Relaxed surfaces of V13S24 (C2/m)

Miller indices refer to the conventional cell with roughly a = 11.6 Å, b = 6.7 Å, c = 17.2 Å, beta = 90.6°. A slab's termination, or an adsorbate's site, needn't be the most stable one. Unless it was free, the lattice is the bulk crystal's, which may come from another functional.

A (20-1) slab (48 S and 26 V atoms, net moment 34 μB), relaxed in r2SCAN with the first 34 atoms held:
74
Lattice="6.6932 0 0 -3.3466 18.0825 0 0 0 26.6431" pbc="T T F"
V 0 6.379 10.984
V 3.347 6.442 10.977
S 0 2.281 11.072
S 0 10.368 11.174
S 3.347 10.377 11.164
V 1.823 3.799 11.769
V 4.87 3.799 11.769
S -1.713 17.564 11.863
S 1.713 17.564 11.863
S 1.664 7.686 12.039
S 5.03 7.686 12.039
V 3.347 0.957 12.752
S 0 4.917 12.83
S 3.347 14.777 12.777
S 0 14.902 12.899
V 0 0.779 12.977
S 3.347 5.042 12.952
S -1.664 12.133 13.691
S 1.664 12.133 13.691
S 1.713 2.255 13.866
S 4.98 2.255 13.866
V -1.823 16.02 13.96
V 1.823 16.02 13.96
S 3.347 9.442 14.565
S 0 9.451 14.555
V 0 13.44 14.745
S 0 17.538 14.657
V 3.347 13.377 14.753
S 3.347 17.524 14.92
S 1.655 6.761 15.405
S 5.038 6.761 15.405
V 3.347 1.736 15.613
V -1.673 10.778 15.613
V 1.673 10.778 15.613
S 0 13.265 7.415
S 3.347 13.396 7.507
S -1.681 10.467 8.172
S 1.681 10.467 8.172
V -1.537 14.399 8.699
V 1.537 14.399 8.699
S 0 7.711 9.043
S 3.347 7.72 9.031
S 3.347 16.045 8.98
S 0 15.994 9.175
V 0 11.632 9.299
V 3.347 11.672 9.289
S 1.689 5.027 9.897
S 5.004 5.027 9.897
V 1.676 9.024 10.098
V 5.017 9.024 10.098
V 3.347 18.006 10.318
S -1.655 13.102 10.416
S 1.655 13.102 10.416
S 3.347 2.287 10.791
S -1.69 14.802 15.828
S 1.69 14.802 15.828
S 0 4.127 16.165
S 3.347 4.14 16.273
V 3.347 8.123 16.479
V 0 8.153 16.469
S 0 12.121 16.67
S 3.347 12.108 16.68
V 1.596 5.56 17.322
V 5.097 5.56 17.322
S 1.768 1.32 17.447
S 4.926 1.32 17.447
S -1.677 9.43 17.541
S 1.677 9.43 17.541
V 0 2.827 17.885
V 3.347 2.943 18.115
S 3.347 6.698 18.387
S 0 6.779 18.465
S 1.612 3.933 19.238
S 5.082 3.933 19.238

A (201) slab (48 S and 26 V atoms, net moment 34 μB), relaxed in r2SCAN:
74
Lattice="6.6932 0 0 3.3466 18.2844 0 0 0 27.0008" pbc="T T F"
S 6.693 17.837 6.889
S 3.347 17.513 7.101
S 1.658 2.495 7.765
S 5.035 2.495 7.765
V 1.861 0.404 8.327
V 4.832 0.404 8.327
S 3.347 5.089 8.883
S 6.693 5.1 8.871
V 3.347 16.593 9.105
V 3.347 2.938 9.547
V 6.693 2.966 9.461
S 5.047 15.507 9.728
S 8.339 15.507 9.728
S 1.661 7.637 9.944
S 5.032 7.637 9.944
S 6.693 0.354 10.038
S 3.347 0.519 10.048
V 1.678 5.407 10.603
V 5.015 5.407 10.603
S 3.347 10.199 10.885
V 3.347 14.5 11.032
S 1.647 3.095 11.141
S 5.046 3.095 11.141
S 6.693 10.248 11.08
V 3.347 7.893 11.585
V 6.693 7.923 11.596
S 4.945 12.958 11.878
S 8.441 12.958 11.878
S 3.347 5.687 12.262
S 6.693 5.717 12.269
V 4.862 10.413 12.59
V 8.525 10.413 12.59
S 6.693 15.893 12.76
S 3.347 15.742 12.967
S 1.691 8.328 13.313
S 5.002 8.328 13.313
V 6.693 13.594 13.359
V 3.347 13.385 13.642
S 1.691 0.367 13.687
S 5.002 0.367 13.687
S 6.693 11.237 14.034
S 3.347 11.085 14.241
V 5.178 16.565 14.411
V 8.208 16.565 14.411
S 3.347 3.007 14.738
S 6.693 2.977 14.732
S 5.095 14.021 15.123
S 8.292 14.021 15.123
V 3.347 0.801 15.416
V 6.693 0.771 15.404
S 1.647 5.6 15.86
S 5.046 5.6 15.86
S 3.347 16.731 15.921
V 6.693 12.479 15.969
S 6.693 16.779 16.116
V 1.678 3.288 16.398
V 5.015 3.288 16.398
S 3.347 8.175 16.953
S 6.693 8.34 16.963
S 1.661 1.057 17.056
S 5.032 1.057 17.056
S 4.993 11.472 17.273
S 8.394 11.472 17.273
V 6.693 5.729 17.54
V 3.347 5.756 17.454
V 6.693 10.385 17.896
S 3.347 3.605 18.118
S 6.693 3.595 18.129
V 1.861 8.29 18.674
V 4.832 8.29 18.674
S 1.658 6.199 19.236
S 5.035 6.199 19.236
S 6.693 9.465 19.9
S 3.347 9.141 20.112

A (001) slab (24 S and 13 V atoms, net moment 17 μB), relaxed in r2SCAN with the first 17 atoms held:
37
Lattice="6.6932 0 0 3.3466 5.7649 0 0 0 30.8894" pbc="T T F"
S 1.692 1.633 12.006
S 5.002 1.633 12.006
S 3.347 4.541 12.906
S 6.693 4.387 12.988
V 1.823 3.039 13.735
V 4.87 3.039 13.735
S 3.347 1.671 14.88
S 6.693 1.917 14.972
S 4.98 4.573 15.839
S 8.406 4.573 15.839
V 3.347 3.12 16.741
V 6.693 0.318 16.86
V 6.693 3.281 16.978
S 1.634 1.828 17.88
S 5.06 1.828 17.88
S 3.347 4.485 18.747
S 6.693 4.731 18.839
S 6.693 3.827 7.033
S 3.347 3.955 6.983
V 4.961 3.194 8.38
V 8.426 3.194 8.38
S 3.347 1.658 9.126
S 6.693 1.7 9.123
S 5.025 4.524 10.099
S 8.362 4.524 10.099
V 6.693 3.044 11.125
V 3.347 3.072 11.094
V 5.192 3.29 19.834
V 8.195 3.29 19.834
S 3.347 1.875 20.709
S 6.693 1.723 20.805
S 5.054 4.636 21.776
S 8.333 4.636 21.776
V 3.347 3.161 22.452
V 6.693 3.061 22.57
S 1.684 2.395 23.876
S 5.009 2.395 23.876

A (100) slab (96 S and 52 V atoms, net moment 68 μB), relaxed in r2SCAN:
148
Lattice="13.3865 0 0 0 17.2457 0 0 0 26.0878" pbc="T T F"
V 0 0.052 7.686
S 1.697 4.798 8.645
S 11.689 4.798 8.645
S 3.365 7.626 8.633
S 10.022 7.626 8.633
S 6.693 13.341 8.636
S 3.371 1.943 8.687
S 10.016 1.943 8.687
S 5.015 4.826 8.66
S 8.372 4.826 8.66
S 0 7.617 8.66
S 6.693 7.657 8.731
S 5.057 10.487 8.689
S 8.329 10.487 8.689
S 5.035 16.186 8.72
S 8.351 16.186 8.72
S 1.737 10.484 8.763
S 11.649 10.484 8.763
S 0 13.258 8.802
S 1.639 16.221 8.788
S 11.748 16.221 8.788
S 0 1.924 8.937
S 3.295 13.394 8.864
S 10.092 13.394 8.864
S 6.693 1.86 8.97
V 4.938 3.073 10.027
V 8.448 3.073 10.027
V 1.699 8.481 10.05
V 11.687 8.481 10.05
V 3.58 11.433 10.047
V 9.806 11.433 10.047
V 3.519 0.069 10.105
V 9.868 0.069 10.105
V 1.86 3.092 10.117
V 11.526 3.092 10.117
V 0 5.711 10.09
V 3.3 5.799 10.108
V 6.693 5.823 10.091
V 10.087 5.799 10.108
V 0 11.196 10.112
V 6.693 16.975 10.101
V 4.893 8.493 10.188
V 8.493 8.493 10.188
V 6.693 11.542 10.158
V 5.173 14.211 10.163
V 8.213 14.211 10.163
V 1.524 13.98 10.357
V 11.862 13.98 10.357
V 0 17.156 10.383
S 0 3.812 11.444
S 6.693 3.852 11.434
S 6.693 9.508 11.387
S 3.326 15.277 11.424
S 10.06 15.277 11.424
S 1.751 0.961 11.546
S 11.636 0.961 11.546
S 1.66 6.68 11.512
S 5.007 6.679 11.542
S 8.379 6.679 11.542
S 11.727 6.68 11.512
S 0 9.441 11.515
S 3.342 9.542 11.499
S 10.044 9.542 11.499
S 5.028 0.926 11.566
S 8.358 0.926 11.566
S 3.394 3.897 11.577
S 9.993 3.897 11.577
S 1.684 12.249 11.622
S 11.703 12.249 11.622
S 5.047 12.355 11.593
S 8.34 12.355 11.593
S 6.693 15.217 11.626
S 0 15.172 11.653
V 3.337 17.139 13.044
V 10.049 17.139 13.044
S 0 1.86 14.435
S 6.693 1.816 14.462
S 5.047 4.678 14.495
S 8.34 4.678 14.495
S 1.684 4.784 14.466
S 11.703 4.784 14.466
S 5.007 10.354 14.546
S 8.379 10.354 14.546
S 3.394 13.136 14.511
S 9.993 13.136 14.511
S 1.751 16.072 14.542
S 5.028 16.107 14.522
S 8.358 16.107 14.522
S 11.636 16.072 14.542
S 3.342 7.491 14.589
S 10.044 7.491 14.589
S 0 7.592 14.573
S 1.66 10.352 14.576
S 11.727 10.352 14.576
S 0 13.221 14.644
S 3.326 1.755 14.664
S 10.06 1.755 14.664
S 6.693 7.525 14.7
S 6.693 13.181 14.654
V 1.524 3.053 15.731
V 11.862 3.053 15.731
V 0 17.123 15.705
V 5.173 2.822 15.925
V 8.213 2.822 15.925
V 6.693 5.491 15.93
V 4.893 8.54 15.9
V 8.493 8.54 15.9
V 6.693 0.058 15.987
V 3.58 5.6 16.041
V 9.806 5.6 16.041
V 0 5.837 15.976
V 1.699 8.552 16.038
V 11.687 8.552 16.038
V 3.3 11.234 15.98
V 6.693 11.21 15.997
V 10.087 11.234 15.98
V 0 11.321 15.998
V 1.86 13.94 15.971
V 11.526 13.94 15.971
V 3.519 16.964 15.983
V 9.868 16.964 15.983
V 4.938 13.96 16.061
V 8.448 13.96 16.061
S 6.693 15.173 17.118
S 3.295 3.639 17.224
S 10.092 3.639 17.224
S 0 15.109 17.15
S 1.639 0.812 17.3
S 11.748 0.812 17.3
S 0 3.775 17.286
S 1.737 6.549 17.324
S 11.649 6.549 17.324
S 5.035 0.847 17.368
S 8.351 0.847 17.368
S 5.057 6.546 17.398
S 8.329 6.546 17.398
S 0 9.416 17.428
S 6.693 9.376 17.357
S 1.697 12.235 17.442
S 5.015 12.207 17.428
S 8.372 12.207 17.428
S 11.689 12.235 17.442
S 3.371 15.09 17.4
S 10.016 15.09 17.4
S 6.693 3.692 17.452
S 3.365 9.407 17.454
S 10.022 9.407 17.454
V 0 16.981 18.401

A (023) slab (96 S and 52 V atoms, net moment 68 μB), relaxed in r2SCAN:
148
Lattice="11.5298 0 0 5.4465 19.9527 0 0 0 25.2604" pbc="T T F"
S 15.015 13.201 6.991
S 3.867 0.007 7.137
S 9.477 9.83 7.085
S 3.625 9.862 7.119
S 14.967 16.606 7.136
S 15.052 19.907 7.144
S 9.426 3.208 7.18
S 3.629 3.274 7.181
S 9.337 6.534 7.159
S 3.623 6.583 7.187
S 9.467 13.322 7.301
S 9.512 16.537 7.326
V 14.331 14.8 8.292
V 11.02 14.913 8.303
V 8.588 11.349 8.431
V 14.22 11.459 8.406
V 8.743 4.85 8.504
V 2.961 4.928 8.526
V 2.817 8.289 8.546
V 8.607 8.259 8.525
V 8.305 14.949 8.54
V 8.493 18.41 8.527
V 14.163 18.361 8.465
V 2.965 1.533 8.563
V 8.682 1.481 8.574
S 12.638 13.234 9.04
S 6.92 13.089 9.133
S 12.669 16.497 9.063
S 6.902 16.703 9.097
S 1.441 3.239 9.249
S 7.189 3.218 9.232
S 7.166 6.494 9.239
S 12.892 6.524 9.223
S 6.996 9.794 9.157
S 6.877 19.924 9.245
S 12.584 19.866 9.249
S 12.767 9.797 9.266
S 9.944 11.491 10.18
S 4.064 14.887 10.163
S 15.43 18.208 10.219
S 4.25 1.606 10.305
S 9.999 1.555 10.289
S 4.232 4.918 10.292
S 9.992 4.888 10.279
S 4.169 8.216 10.282
S 9.914 8.234 10.268
S 3.955 11.519 10.264
S 9.719 14.951 10.277
S 9.774 18.292 10.309
V 8.385 9.944 11.049
V 8.41 13.071 11.024
V 13.984 13.313 11.061
V 2.694 6.546 11.242
V 5.468 13.181 11.19
V 13.984 16.423 11.151
V 8.19 16.759 11.161
V 2.745 3.245 11.314
V 8.499 3.216 11.295
V 8.449 6.543 11.287
V 14.107 9.643 11.276
V 8.222 19.838 11.268
V 13.95 19.851 11.315
S 7.042 1.546 12.121
S 1.317 1.574 12.129
S 7.043 4.862 12.114
S 12.808 4.874 12.128
S 7.114 8.205 12.14
S 6.965 11.538 12.136
S 7.037 14.808 12.07
S 12.595 14.872 12.119
S 12.596 18.125 12.099
S 6.733 18.242 12.129
S 12.729 8.131 12.219
S 12.778 11.494 12.203
S 15.458 16.618 13.041
S 9.895 3.223 13.131
S 4.169 3.251 13.14
S 9.925 6.508 13.132
S 4.063 9.878 13.141
S 9.693 13.212 13.125
S 3.88 13.255 13.057
S 9.544 16.545 13.12
S 9.614 19.888 13.147
S 15.38 19.875 13.133
S 4.062 6.625 13.161
S 9.621 9.941 13.19
V 8.466 1.552 13.946
V 2.707 4.899 13.946
V 2.712 1.581 13.965
V 8.436 4.912 13.992
V 14.081 15.107 13.984
V 8.209 18.207 13.973
V 13.964 18.204 14.019
V 8.468 7.991 14.1
V 2.674 8.327 14.109
V 11.19 11.568 14.07
V 14.203 11.437 14.199
V 8.248 11.679 14.236
V 8.273 14.806 14.212
S 1.212 3.242 14.971
S 6.962 3.191 14.955
S 6.884 6.457 14.952
S 12.757 6.541 15.041
S 6.939 9.799 14.983
S 12.703 13.231 14.997
S 6.743 16.516 14.992
S 12.489 16.534 14.978
S 12.426 19.832 14.968
S 6.666 19.861 14.981
S 12.593 9.862 15.097
S 6.714 13.259 15.08
S 4.022 1.579 16.029
S 9.77 1.558 16.011
S 9.78 4.826 16.015
S 4.074 4.884 16.012
S 15.421 14.952 15.995
S 15.296 18.225 16.037
S 9.492 18.255 16.021
S 9.738 11.66 16.127
S 9.662 14.956 16.103
S 9.756 8.047 16.164
S 3.989 8.253 16.197
S 4.02 11.516 16.221
V 2.529 3.316 16.686
V 8.247 3.264 16.697
V 8.165 6.34 16.734
V 8.352 9.8 16.721
V 8.051 16.49 16.736
V 13.84 16.461 16.714
V 13.696 19.822 16.735
V 2.495 6.389 16.795
V 8.07 13.401 16.829
V 7.915 19.9 16.756
V 13.968 13.29 16.854
V 5.638 9.837 16.957
V 13.857 9.95 16.969
S 7.146 8.213 17.934
S 7.191 11.428 17.959
S 7.582 1.523 18.079
S 1.785 1.589 18.08
S 1.606 4.843 18.116
S 7.344 4.79 18.123
S 13.221 8.144 18.124
S 13.033 14.887 18.141
S 7.321 18.216 18.101
S 13.034 18.167 18.074
S 7.181 14.919 18.175
S 13.172 11.549 18.269

A (10-1) slab (72 S and 39 V atoms, net moment 51 μB), relaxed in r2SCAN with the first 45 atoms held:
111
Lattice="6.6932 0 0 0 20.5671 0 0 0 28.8509" pbc="T T F"
S 3.347 8.606 11.662
S 0 8.759 11.747
S 1.655 18.924 11.905
S 5.038 18.924 11.905
S 0 13.43 12.125
S 3.347 13.436 12.113
S 1.713 3.11 12.184
S 4.98 3.11 12.184
V 0 4.769 12.646
V 1.673 14.997 12.778
V 5.02 14.997 12.778
V 3.347 4.658 12.91
S 1.634 6.318 13.372
S 5.06 6.318 13.372
S 0 16.558 13.443
S 3.347 16.565 13.431
S 1.692 11.071 13.651
S 5.002 11.071 13.651
S 3.347 0.669 13.809
S 0 0.821 13.893
V 0 12.664 14.326
V 3.347 12.722 14.302
V 1.823 2.183 14.617
V 4.87 2.183 14.617
S 0 3.832 14.883
S 1.664 14.205 14.993
S 5.03 14.205 14.993
S 3.347 3.888 15.139
V 0 6.285 15.194
S 3.347 8.682 15.249
S 1.664 18.932 15.396
S 5.03 18.932 15.396
S 0 8.738 15.506
V 1.823 10.387 15.772
V 4.87 10.387 15.772
V 3.347 20.415 16.087
V 0 20.473 16.063
S 0 11.749 16.495
S 3.347 11.901 16.58
S 1.692 1.499 16.738
S 5.002 1.499 16.738
S 0 16.579 16.946
S 1.634 6.252 17.017
S 5.06 6.252 17.017
S 3.347 16.572 16.958
S 0 10.261 7.229
S 3.347 10.288 7.256
S 1.617 0.079 7.468
S 5.077 0.079 7.468
S 3.347 13.218 7.911
S 0 13.306 7.95
V 1.626 11.729 8.101
V 5.067 11.729 8.101
V 3.347 1.332 8.305
V 0 1.503 8.478
S 1.771 3.071 8.498
S 4.922 3.071 8.498
S 1.66 7.856 8.773
S 5.033 7.856 8.773
S 0 18.103 8.962
S 3.347 18.201 9.017
V 3.347 9.338 9.506
V 0 9.381 9.498
V 1.597 19.583 9.739
V 5.097 19.583 9.739
S 1.677 11.039 10.152
S 5.017 11.039 10.152
S 3.347 0.669 10.389
V 3.347 3.212 10.391
S 0 5.504 10.403
S 0 0.701 10.48
S 1.678 15.782 10.556
S 5.015 15.782 10.556
S 3.347 5.591 10.673
V 1.514 7.195 10.965
V 5.179 7.195 10.965
V 0 17.297 11.248
V 3.347 17.324 11.232
V 3.347 7.847 17.454
V 1.678 18.17 17.623
V 5.015 18.17 17.623
V 0 7.805 17.777
S 1.694 9.499 18.142
S 4.999 9.499 18.142
S 0 19.717 18.288
S 3.347 19.715 18.303
S 1.654 14.162 18.415
S 5.039 14.162 18.415
S 0 3.849 18.636
S 3.347 4.014 18.702
V 3.347 15.844 19.117
V 0 15.88 19.093
V 1.501 5.534 19.378
V 5.193 5.534 19.378
V 3.347 9.55 19.716
S 3.347 7.14 19.819
S 1.681 17.305 19.866
S 5.012 17.305 19.866
S 0 7.168 20.051
S 0 11.722 20.395
V 1.534 13.388 20.421
V 5.159 13.388 20.421
S 3.347 11.741 20.59
V 0 3.151 20.739
V 3.347 3.293 20.746
S 1.683 1.687 20.912
S 5.011 1.687 20.912
S 3.347 14.676 21.296
S 0 14.826 21.352
S 1.643 4.691 21.594
S 5.05 4.691 21.594

A (223) slab (120 S and 65 V atoms, net moment 85 μB), relaxed in r2SCAN with the first 74 atoms held:
185
Lattice="6.6659 0 0 2.8645 38.7559 0 0 0 26.4367" pbc="T T F"
V 6.115 30.831 11.431
S 4.953 8.82 12.431
S 6.549 15.287 12.44
S 3.518 2.284 12.491
S 4.349 5.447 12.505
S 5.85 12.032 12.54
S 7.453 18.487 12.508
S 1.612 21.674 12.494
S 2.467 24.84 12.477
V 7.983 26.753 12.537
S 3.265 28.059 12.498
S 3.989 31.441 12.479
S 4.782 34.702 12.546
S 5.562 37.872 12.493
V 1.46 1.104 12.718
V 2.268 4.21 12.663
V 3.773 10.917 12.737
V 5.408 17.324 12.74
V 6.225 20.482 12.718
V 7.043 23.64 12.697
V 8.677 30.047 12.7
V 2.717 33.708 12.668
V 3.067 7.256 12.768
V 3.517 36.755 12.773
S 6.889 3.092 12.943
S 1.003 6.262 12.891
S 2.52 12.905 12.938
V 4.467 14.211 12.899
S 4.173 19.29 12.942
S 4.998 22.478 12.928
S 6.601 28.932 12.896
S 8.102 35.517 12.931
S 8.933 38.68 12.945
S 1.796 9.523 12.958
S 3.318 16.124 12.959
S 5.902 25.677 12.997
S 7.498 32.144 13.006
V 6.336 10.133 14.006
S 8.038 26.877 15.006
S 2.968 33.344 15.015
S 1.833 0.975 15.07
S 2.687 4.141 15.053
V 1.538 6.054 15.112
S 3.486 7.36 15.074
S 4.21 10.742 15.054
S 5.002 14.004 15.121
S 5.782 17.173 15.069
S 6.603 20.341 15.067
S 7.434 23.505 15.081
S 2.269 30.089 15.115
S 3.872 36.544 15.084
V 2.938 13.009 15.244
V 5.353 22.267 15.239
V 0.598 2.941 15.272
V 2.232 9.348 15.275
V 3.738 16.056 15.349
V 4.545 19.161 15.294
V 6.152 25.314 15.344
V 6.858 28.974 15.312
V 8.493 35.381 15.315
V 9.31 38.539 15.294
S 5.218 1.779 15.504
S 6.821 8.234 15.472
S 1.656 14.818 15.507
S 2.487 17.982 15.521
S 3.308 21.149 15.519
S 4.088 24.319 15.466
S 4.881 27.58 15.533
S 5.605 30.962 15.514
V 7.552 32.269 15.475
S 6.403 34.182 15.535
S 7.258 37.347 15.518
S 6.122 4.979 15.572
S 1.052 11.446 15.581
S 5.718 1.719 6.946
S 6.415 4.955 6.941
S 0.715 8.139 6.896
S 4.572 24.399 6.881
S 5.283 27.641 6.885
S 6.101 30.894 6.867
S 6.96 34.106 6.938
S 7.616 37.332 6.945
S 3.145 17.954 7.01
S 3.755 21.188 6.961
S 1.559 11.523 7.203
S 2.413 14.627 7.271
S 4.365 8.866 7.684
S 5.204 12.123 7.711
S 6.08 15.541 7.687
S 3.228 31.582 7.74
V 3.995 0.557 7.84
S 2.718 2.494 7.783
V 4.787 3.579 7.82
S 3.618 5.667 7.782
V 5.664 6.926 7.795
V 6.451 9.967 7.779
S 6.789 18.708 7.788
S 7.602 21.867 7.777
V 2.97 23.137 7.8
S 8.29 25.064 7.772
V 3.635 26.282 7.813
S 2.462 28.321 7.815
V 4.549 29.568 7.758
V 5.248 32.831 7.806
S 4.005 34.858 7.822
V 6.056 35.936 7.838
S 4.844 38.023 7.797
V 7.168 13.496 7.862
V 1.448 16.784 7.893
V 2.145 19.812 7.864
V 3.08 12.75 8.748
S 6.011 6.8 9.941
S 4.088 26.173 9.942
S 4.368 0.389 9.975
S 5.206 3.56 9.971
V 4.784 8.88 9.991
S 6.872 9.956 9.955
S 7.59 13.343 10.008
S 2.514 19.802 10.008
S 3.327 22.985 9.957
S 4.846 29.43 9.957
S 5.684 32.726 9.986
S 6.441 35.93 9.991
V 5.569 11.95 10.135
V 6.26 15.595 10.118
S 1.736 16.608 10.058
V 3.533 31.546 10.082
V 3.066 2.455 10.209
V 3.862 5.558 10.154
V 7.061 18.622 10.205
V 7.847 21.853 10.199
V 1.969 24.949 10.161
V 2.719 28.129 10.233
V 5.089 37.974 10.187
S 1.836 4.41 10.336
S 3.462 10.875 10.298
S 5.003 17.449 10.323
S 7.385 26.957 10.331
V 4.296 34.853 10.261
S 1.057 1.215 10.362
S 2.781 7.601 10.437
S 4.389 14.063 10.38
S 5.853 20.61 10.355
S 6.612 23.792 10.357
S 8.22 30.233 10.35
S 9.005 33.568 10.365
S 3.089 36.792 10.38
V 2.712 28.192 16.666
V 3.801 7.241 17.384
V 4.4 24.168 17.633
V 5.658 1.676 17.656
S 1.046 2.778 17.713
V 6.409 4.624 17.744
S 1.816 6.119 17.709
V 0.675 8.245 17.689
S 2.815 9.276 17.682
S 3.269 12.716 17.749
V 2.12 14.762 17.678
S 4.146 15.949 17.707
V 2.829 17.881 17.705
S 4.893 19.088 17.705
V 3.711 21.144 17.676
S 5.73 22.236 17.677
V 5.291 27.428 17.663
S 7.262 28.821 17.738
V 6.008 30.972 17.681
S 8.078 32.085 17.738
V 6.776 34.023 17.729
S 8.839 35.259 17.711
V 7.611 37.249 17.687
S 3.024 38.398 17.684
V 1.208 11.768 17.801
S 6.43 25.401 17.78
S 3.375 26.311 18.223
S 6.831 13.545 18.341
S 4.234 29.419 18.261
S 4.608 3.587 18.449
S 4.012 0.404 18.634
S 5.655 6.791 18.635
S 7.868 16.642 18.619
S 2.082 19.804 18.607
S 2.724 23 18.551
S 5.065 32.774 18.602
S 5.973 35.994 18.59
S 6.654 10.159 18.769

A (112) slab (72 S and 39 V atoms, net moment 51 μB), relaxed in r2SCAN with the first 43 atoms held:
111
Lattice="6.6659 0 0 -0.2205 20.8583 0 0 0 28.7169" pbc="T T F"
V 2.993 17.045 11.725
S 5.057 18.047 11.726
S 1.107 15.452 11.867
S 6.058 0.341 12.065
S 1.711 18.808 12.209
V 3.792 20.056 12.205
V 4.821 2.286 12.534
S 0.213 3.485 12.454
S 2.763 1.087 12.613
V 5.628 5.375 12.863
S 1.044 6.622 12.859
S 3.583 4.231 13.002
S 1.648 9.978 13.201
S 4.364 7.383 13.342
V 6.428 8.385 13.343
S 2.544 13.152 13.706
S 5.156 10.611 13.811
V 0.468 12.022 13.763
S 3.244 16.395 14.008
S 5.88 13.969 14.209
V 1.162 15.271 14.332
S 4.147 19.561 14.472
S 0.013 17.162 14.628
V 2.102 18.379 14.558
V 3.14 0.657 14.926
S 5.193 1.868 14.851
V 3.03 11.087 14.926
S 0.867 20.305 15.002
S 6.048 5.012 15.225
V 3.958 3.794 15.295
S 1.913 2.612 15.381
V 4.898 6.903 15.521
S 0.18 8.204 15.644
S 2.817 5.779 15.844
S 0.904 11.562 16.042
S 3.516 9.021 16.147
V 5.592 10.152 16.089
V 6.298 13.788 16.51
S 1.697 14.79 16.511
S 4.413 12.195 16.652
S 2.477 17.942 16.85
S 5.017 15.551 16.994
V 0.432 16.799 16.99
S 2.168 3.618 6.796
S 5.845 1.157 7.087
S 3.117 6.864 7.181
S 4.075 10.036 7.613
V 0.444 2.696 7.72
S 5.926 4.517 7.942
V 1.444 5.583 7.992
S 0.254 7.553 8.202
V 2.346 8.691 8.325
S 4.924 13.308 8.365
S 1.08 10.655 8.5
V 3.157 11.71 8.748
S 5.744 16.357 8.738
S 1.904 13.85 8.942
S -0.097 19.54 8.991
V 3.863 15.182 9.256
S 2.728 17.198 9.313
V 4.771 18.429 9.603
S 1.012 1.995 9.708
S 3.439 20.31 9.742
V 5.685 0.539 9.79
S 1.867 5.148 10.082
V 6.445 14.356 10.058
S 4.455 2.594 10.184
V 6.324 3.959 10.297
S 2.74 8.313 10.471
S 5.222 5.925 10.632
V 0.627 7.198 10.565
V 1.485 10.312 10.796
S 3.563 11.432 10.906
S 6.102 9.077 11.063
S 0.166 12.299 11.342
V 2.259 13.387 11.333
S 4.299 14.789 11.365
S 3.494 0.238 17.255
S 5.77 18.745 17.348
V 1.272 19.857 17.257
S 0.177 1.028 17.694
V 2.305 2.205 17.656
S 4.359 3.36 17.671
S 0.958 4.176 18.038
S 5.028 6.665 17.992
V 3.099 5.174 18.111
V 3.85 8.711 18.422
S 1.809 7.369 18.474
S 5.875 9.912 18.521
S 2.548 10.691 18.836
S 6.522 13.226 18.96
V 5.399 15.191 19.128
V 4.39 12.252 19.18
S 0.745 16.455 19.316
V 6.111 18.421 19.496
S 3.38 14.119 19.609
V 6.382 7.816 19.653
S 1.513 19.568 19.67
V 0.55 0.769 19.818
S 2.576 1.828 20.042
V 1.257 3.748 20.167
S 4.557 17.036 20.284
S 3.303 4.93 20.519
V 2.215 6.978 20.621
S 5.334 20.21 20.581
S 4.268 8.166 20.818
V 2.974 10.004 20.833
S 6.208 2.522 20.889
S 0.284 5.822 21.039
S 1.099 8.963 21.499
S 4.254 11.547 21.538
